Relaxed surfaces of InNiCu2 (Cmcm)

Miller indices refer to the conventional cell with roughly a = 5.4 Å, b = 9.5 Å, c = 4.3 Å. A slab's termination, or an adsorbate's site, needn't be the most stable one. Unless it was free, the lattice is the bulk crystal's, which may come from another functional.

A (110) slab (12 Cu, 6 In and 6 Ni atoms), relaxed in r2SCAN:
24
Lattice="4.2805 0 0 0 5.4042 0 0 0 26.5703" pbc="T T F"
In 3.21 5.245 7.091
Cu 3.21 2.585 7.394
Cu 1.07 1.355 7.869
Ni 1.07 3.888 7.944
Ni 3.21 1.241 9.419
Cu 3.21 3.854 9.467
Cu 1.07 2.578 10.089
In 1.07 5.313 10.17
In 3.21 2.443 11.776
Cu 3.21 5.167 11.842
Cu 1.07 3.944 12.53
Ni 1.07 1.083 12.551
Cu 3.21 0.985 14.04
Ni 3.21 3.846 14.019
Cu 1.07 5.166 14.728
In 1.07 2.486 14.794
In 3.21 5.021 16.4
Cu 3.21 2.351 16.481
Cu 1.07 1.075 17.103
Ni 1.07 3.688 17.152
Ni 3.21 1.041 18.626
Cu 3.21 3.574 18.701
Cu 1.07 2.344 19.176
In 1.07 5.088 19.479

A (010) slab (12 Cu, 6 In and 6 Ni atoms), relaxed in r2SCAN:
24
Lattice="4.2805 0 0 0 5.2841 0 0 0 27.038" pbc="T T F"
In 1.07 0 7.13
Ni 1.07 2.642 7.542
Cu 3.21 1.425 8.063
Cu 3.21 3.859 8.063
Cu 1.07 1.361 9.573
Cu 1.07 3.923 9.573
Ni 3.21 2.642 10.335
In 3.21 0 10.407
In 1.07 2.642 11.914
Ni 1.07 0 11.981
Cu 3.21 1.238 12.813
Cu 3.21 4.046 12.813
Cu 1.07 1.238 14.225
Cu 1.07 4.046 14.225
Ni 3.21 0 15.057
In 3.21 2.642 15.124
In 1.07 0 16.631
Ni 1.07 2.642 16.703
Cu 3.21 1.361 17.465
Cu 3.21 3.923 17.465
Cu 1.07 1.425 18.975
Cu 1.07 3.859 18.975
Ni 3.21 2.642 19.496
In 3.21 0 19.908

A (001) slab (12 Cu, 6 In and 6 Ni atoms), relaxed in r2SCAN:
24
Lattice="5.2841 0 0 2.642 4.7143 0 0 0 25.0412" pbc="T T F"
In 2.642 1.595 6.923
Cu 3.928 3.984 7.205
Cu 6.641 3.984 7.205
Ni 5.284 1.536 7.297
Ni 2.642 3.154 9.238
Cu 1.265 0.704 9.297
Cu 4.019 0.704 9.297
In 5.284 3.082 9.357
In 2.642 1.637 11.43
Cu 3.886 4.017 11.449
Cu 6.682 4.017 11.449
Ni 5.284 1.517 11.472
Cu 1.244 0.698 13.593
Cu 4.04 0.698 13.593
In 5.284 3.077 13.611
Ni 2.642 3.197 13.569
In 2.642 1.632 15.684
Cu 3.907 4.01 15.744
Cu 6.661 4.01 15.744
Ni 5.284 1.56 15.803
Ni 2.642 3.178 17.744
Cu 1.286 0.731 17.836
Cu 3.999 0.731 17.836
In 5.284 3.119 18.118

A (021) slab (16 Cu, 8 In and 8 Ni atoms), relaxed in r2SCAN:
32
Lattice="5.2841 0 0 2.642 6.3677 0 0 0 26.374" pbc="T T F"
Cu 4.035 4.262 7.399
Cu 6.533 4.262 7.399
In 2.642 2.047 7.912
Ni 5.284 2.436 8.413
In 2.642 6.219 8.453
Ni 5.284 5.961 8.746
Cu 3.954 3.98 9.805
Cu 6.615 3.98 9.805
Cu 1.274 1.409 10.307
Cu 4.01 1.409 10.307
Ni 2.642 5.742 11.29
In 5.284 5.678 11.347
Ni 5.284 3.042 11.782
In 2.642 3.126 11.958
Cu 1.228 1.013 12.858
Cu 4.056 1.013 12.858
Cu 3.87 4.929 13.516
Cu 6.698 4.929 13.516
In 5.284 2.816 14.416
Ni 2.642 2.899 14.592
In 2.642 0.264 15.027
Ni 5.284 0.2 15.084
Cu 3.917 4.533 16.067
Cu 6.652 4.533 16.067
Cu 1.312 1.961 16.569
Cu 3.973 1.961 16.569
Ni 5.284 6.349 17.628
In 2.642 6.091 17.921
Ni 2.642 3.506 17.961
In 5.284 3.895 18.462
Cu 1.393 1.68 18.975
Cu 3.891 1.68 18.975
